Relaxed structures from a DFT study of F on O's site in amorphous In2O3

They can include metastable forms and reference structures, such as a clean host or a free molecule. Learned potentials proposed many of the starting structures, and made any amorphous part.

A periodic cell (FIn72O107, charge +1), relaxed in r2SCAN:
180
Lattice="13.4364 0 0 0 13.4364 0 0 0 13.4364" pbc="T T T"
O 12.636 12.053 0.112
O 1.977 3.805 0.211
O 11.106 4.108 0.196
O 2.75 11.513 0.227
O 12.401 1.74 0.382
O 8.441 2.173 0.396
In 7.319 9.696 0.363
O 6.331 7.695 0.496
In 2.281 9.219 0.529
In 6.847 3.553 0.627
O 11.072 7.094 0.586
O 0.218 9.461 0.641
O 1.857 7.137 0.821
In 13.349 3.853 1.05
O 8.01 5.363 1.08
O 9.355 13.049 1.077
O 5.553 10.698 1.24
O 10.728 10.462 1.315
In 13.186 7.245 1.394
In 2.675 13.164 1.49
O 6.665 0.484 1.684
In 3.708 3.896 1.698
In 10.361 5.372 1.656
In 10.051 8.567 1.868
O 4.497 5.846 1.976
In 12.751 10.789 2.029
O 8.07 10.375 2.196
O 3.26 1.812 2.295
O 5.735 3.271 2.315
In 6.512 6.516 2.289
In 12.406 0.926 2.406
In 8.672 1.239 2.353
O 0.982 0.178 2.515
O 12.528 5.466 2.484
O 3.032 8.915 2.468
In 6.639 12.064 2.607
O 11.999 8.6 2.729
O 13.417 2.792 2.845
O 1.994 4.682 2.834
O 10.595 1.886 2.883
O 8.6 7.535 2.928
In 9.832 11.68 2.88
In 2.796 6.62 2.95
In 4.803 9.722 3.011
O 11.814 12.438 3.05
O 4.308 12.765 2.979
In 5.211 1.406 3.182
O 9.709 4.762 3.417
O 0.929 7.611 3.432
In 1.681 1.815 3.732
O 5.844 8.064 3.693
O 0.595 11.009 3.712
O 8.397 12.918 3.66
O 7.89 2.239 4.034
In 0.227 4.582 4.117
In 7.75 9.211 4.104
O 6.857 5.619 4.189
In 1.74 9.405 4.171
O 9.739 9.985 4.18
O 6.219 10.805 4.214
In 12.479 7.661 4.523
In 10.239 3.126 4.573
In 8.911 6.213 4.745
O 3.603 10.222 4.819
O 4.733 2.713 4.922
O 5.971 0.251 4.956
O 0.224 0.911 5.016
In 6.76 3.7 5.042
O 3.424 6.226 5.082
In 4.577 12.073 5.078
In 13.157 12.367 5.093
O 1.649 3.285 5.32
In 8.008 0.567 5.418
O 10.81 6.804 5.393
In 5.563 6.769 5.491
O 12.098 3.761 5.553
O 0.064 6.104 5.582
O 11.178 12.242 5.744
O 7.889 7.902 5.753
O 12.702 9.347 5.803
O 8.809 4.314 5.884
In 10.841 10.223 5.871
O 9.812 1.583 6.027
In 3.489 4.206 6.059
O 1.89 8.719 6.167
O 3.494 13.363 6.354
In 13.405 2.339 6.507
O 5.562 4.856 6.485
In 5.072 1.303 6.627
In 3.858 9.412 6.841
O 6.954 2.342 6.907
In 1.581 6.751 6.862
In 11.695 5.636 6.96
O 5.126 11.129 7.037
O 8.395 12.68 6.954
O 4.979 7.771 7.213
O 0.236 11.938 7.173
In 10.469 13.396 7.318
In 0.621 9.919 7.444
In 9.03 2.923 7.495
O 9.842 10.023 7.609
In 8.79 8.265 7.675
O 12.217 1.164 7.798
O 4.12 2.787 7.759
O 2.602 5.241 7.845
In 6.964 11.597 7.985
O 10.483 6.987 8.162
O 2.629 10.482 8.239
In 3.6 12.335 8.219
O 0.978 2.812 8.27
In 5.978 3.898 8.319
O 10.729 4.096 8.251
O 13.321 6.114 8.274
O 7.738 6.59 8.289
O 5.476 13.348 8.585
O 1.919 7.967 8.731
O 7.106 9.498 8.701
O 9.698 1.392 8.894
O 12.777 9.428 8.989
In 13.3 13.123 8.965
O 2.034 0.068 9.089
In 2.746 2.083 9.147
O 8.034 3.983 9.069
In 6.121 7.536 9.068
In 9.366 5.611 9.152
O 11.083 12.316 9.173
In 0.849 4.538 9.379
In 10.935 10.229 9.414
O 5.159 5.456 9.495
In 11.534 2.504 9.585
In 3.262 6.402 9.555
O 7.947 11.956 9.805
In 0.081 7.65 9.878
O 4.36 8.172 10.043
O 5.933 2.721 10.203
In 2.799 9.559 10.225
O 9.469 8.958 10.26
In 9.441 13.309 10.297
O 12.921 1.173 10.469
O 12.646 4.026 10.537
In 5.755 0.583 10.556
O 2.719 3.632 10.616
O 3.731 11.449 10.633
O 1.453 6.119 10.673
In 7.767 10.073 10.696
O 3.706 1.091 10.896
In 8.018 2.986 10.907
O 0.443 12.129 10.96
O 6.884 7.331 11.1
O 10.086 3.056 11.202
O 11.949 7.132 11.158
In 2.38 12.89 11.219
O 7.801 0.917 11.304
In 5.012 4.346 11.334
O 1.086 9.059 11.295
F 9.54 5.92 11.367
O 11.317 10.275 11.698
In 11.763 5.213 11.934
O 10.625 0.181 12.031
O 3.95 6.06 11.983
In 10.517 8.306 11.992
O 6.185 9.846 11.998
O 7.051 4.451 12.135
In 5.107 7.856 12.127
In 13.34 10.496 12.17
In 13.021 0.332 12.343
In 2.859 2.394 12.383
O 5.683 12.965 12.394
O 3.616 9.245 12.46
O 8.422 11.309 12.58
In 1.976 5.759 12.682
In 7.804 6.486 12.733
In 4.65 11.162 12.678
O 1.777 0.653 12.899
In 10.43 2.154 13.063
In 10.452 11.766 13.116
O 4.681 3.244 13.154
O 13.377 5.561 13.246
In 7.603 13.312 13.183
O 8.901 8.344 13.286

A periodic cell (FIn72O107, charge +1), relaxed in HSE06:
180
Lattice="13.4364 0 0 0 13.4364 0 0 0 13.4364" pbc="T T T"
O 10.852 4.189 0.072
O 12.628 12.053 0.102
O 2.16 3.867 0.175
O 12.304 1.685 0.341
O 2.779 11.507 0.297
O 8.426 2.111 0.39
In 7.332 9.67 0.357
O 6.324 7.724 0.503
In 6.874 3.522 0.593
In 2.304 9.273 0.569
O 11.159 7.107 0.668
O 0.246 9.508 0.681
O 1.835 7.178 0.819
O 7.823 5.358 1.086
O 9.323 13.004 1.082
O 5.567 10.685 1.248
In 0.355 4.041 1.298
O 10.741 10.453 1.325
In 13.212 7.342 1.45
In 2.655 13.18 1.501
O 6.66 0.438 1.688
In 3.788 3.877 1.661
In 10.593 5.336 1.712
In 10.082 8.553 1.871
O 4.46 5.832 1.97
In 12.754 10.832 2.043
O 8.082 10.348 2.188
In 12.375 0.947 2.322
In 8.668 1.211 2.348
O 3.232 1.844 2.31
O 5.735 3.208 2.26
In 6.471 6.506 2.28
O 0.952 0.203 2.494
O 3.043 8.907 2.492
O 12.611 5.511 2.556
In 6.681 12.03 2.59
O 1.903 4.69 2.751
O 12.01 8.636 2.787
O 10.578 1.87 2.893
O 13.404 2.782 2.877
O 8.64 7.547 2.938
In 9.842 11.674 2.876
In 2.786 6.613 2.953
In 4.819 9.705 3.008
O 11.811 12.466 3.037
O 4.26 12.8 2.993
In 5.201 1.379 3.166
O 9.742 4.757 3.383
O 0.944 7.623 3.467
In 1.67 1.796 3.748
O 5.866 8.058 3.684
O 8.407 12.905 3.658
O 0.58 11.002 3.752
O 7.878 2.225 4.017
In 7.771 9.195 4.092
In 0.203 4.571 4.231
O 6.86 5.613 4.183
In 1.753 9.414 4.194
O 9.725 10.028 4.214
O 6.219 10.798 4.189
In 10.218 3.115 4.558
In 12.478 7.675 4.563
In 8.922 6.204 4.704
O 3.612 10.218 4.822
O 5.966 0.251 4.942
O 4.739 2.725 4.894
In 6.76 3.695 5.028
O 3.497 6.179 4.983
O 0.357 0.877 5.11
In 4.59 12.068 5.06
In 13.18 12.376 5.121
O 1.661 3.318 5.298
In 7.998 0.556 5.399
O 10.827 6.743 5.378
In 5.573 6.758 5.48
O 12.096 3.73 5.562
O 0.051 6.123 5.632
O 7.92 7.89 5.736
O 8.805 4.296 5.842
O 11.215 12.252 5.764
O 12.681 9.331 5.857
In 10.845 10.248 5.881
O 9.789 1.58 6.011
In 3.495 4.241 6.043
O 1.891 8.717 6.192
O 3.52 13.358 6.342
In 13.401 2.328 6.522
O 5.565 4.85 6.478
In 5.052 1.33 6.572
In 3.872 9.42 6.837
O 6.93 2.339 6.888
O 8.381 12.672 6.929
In 11.666 5.644 6.999
In 1.495 6.785 6.958
O 5.133 11.133 7.017
O 5.001 7.788 7.186
O 0.246 11.921 7.198
In 10.448 13.403 7.305
In 9.01 2.922 7.465
In 0.625 9.916 7.477
O 9.854 9.991 7.605
O 4.097 2.782 7.729
In 8.773 8.263 7.659
O 12.204 1.162 7.79
O 2.615 5.295 7.81
In 6.952 11.616 7.989
O 0.967 2.855 8.243
O 10.693 4.096 8.235
O 10.444 6.972 8.164
In 3.597 12.343 8.19
In 5.95 3.886 8.304
O 13.296 6.104 8.329
O 7.718 6.623 8.318
O 2.659 10.478 8.252
O 5.468 13.3 8.618
O 7.092 9.513 8.72
O 9.674 1.375 8.846
O 1.88 7.983 8.766
O 8.01 3.976 9.025
O 12.76 9.416 9.001
In 13.273 13.121 8.961
O 2.023 0.071 9.063
In 2.718 2.085 9.103
In 9.325 5.605 9.148
In 6.107 7.562 9.082
O 11.08 12.313 9.148
In 0.82 4.518 9.439
In 10.927 10.241 9.406
O 5.132 5.442 9.482
In 3.254 6.397 9.547
In 11.501 2.501 9.567
O 7.993 11.952 9.774
In 0.07 7.666 9.923
O 4.334 8.162 10.042
O 5.916 2.728 10.178
In 2.8 9.569 10.246
O 9.463 8.996 10.271
In 9.443 13.328 10.283
O 12.876 1.164 10.451
O 12.579 4.043 10.524
In 5.734 0.586 10.558
O 2.594 3.595 10.573
O 1.459 6.131 10.685
In 7.766 10.116 10.696
O 3.686 11.445 10.697
O 3.699 1.099 10.847
In 8.004 2.949 10.844
O 0.432 12.149 10.97
O 10.045 2.932 11.136
O 6.83 7.253 11.125
O 11.99 7.131 11.248
In 2.359 12.922 11.186
O 7.766 0.898 11.28
In 5.11 4.399 11.338
F 9.524 5.956 11.31
O 1.08 9.094 11.301
O 11.325 10.26 11.71
O 10.576 0.133 12.021
In 11.82 5.204 11.997
O 3.972 6.057 11.982
In 10.505 8.305 11.961
O 6.191 9.839 11.994
O 7.122 4.413 12.097
In 5.108 7.867 12.142
In 13.333 10.513 12.183
In 12.987 0.337 12.325
In 2.902 2.406 12.322
O 5.688 12.949 12.383
O 3.617 9.238 12.488
O 8.412 11.28 12.588
In 2.009 5.828 12.675
In 4.652 11.161 12.694
In 7.804 6.463 12.751
O 1.797 0.684 12.871
In 10.402 2.173 13.033
O 4.746 3.225 13.081
In 10.439 11.748 13.12
In 7.603 13.304 13.17
O 13.43 5.483 13.306
O 8.931 8.292 13.289
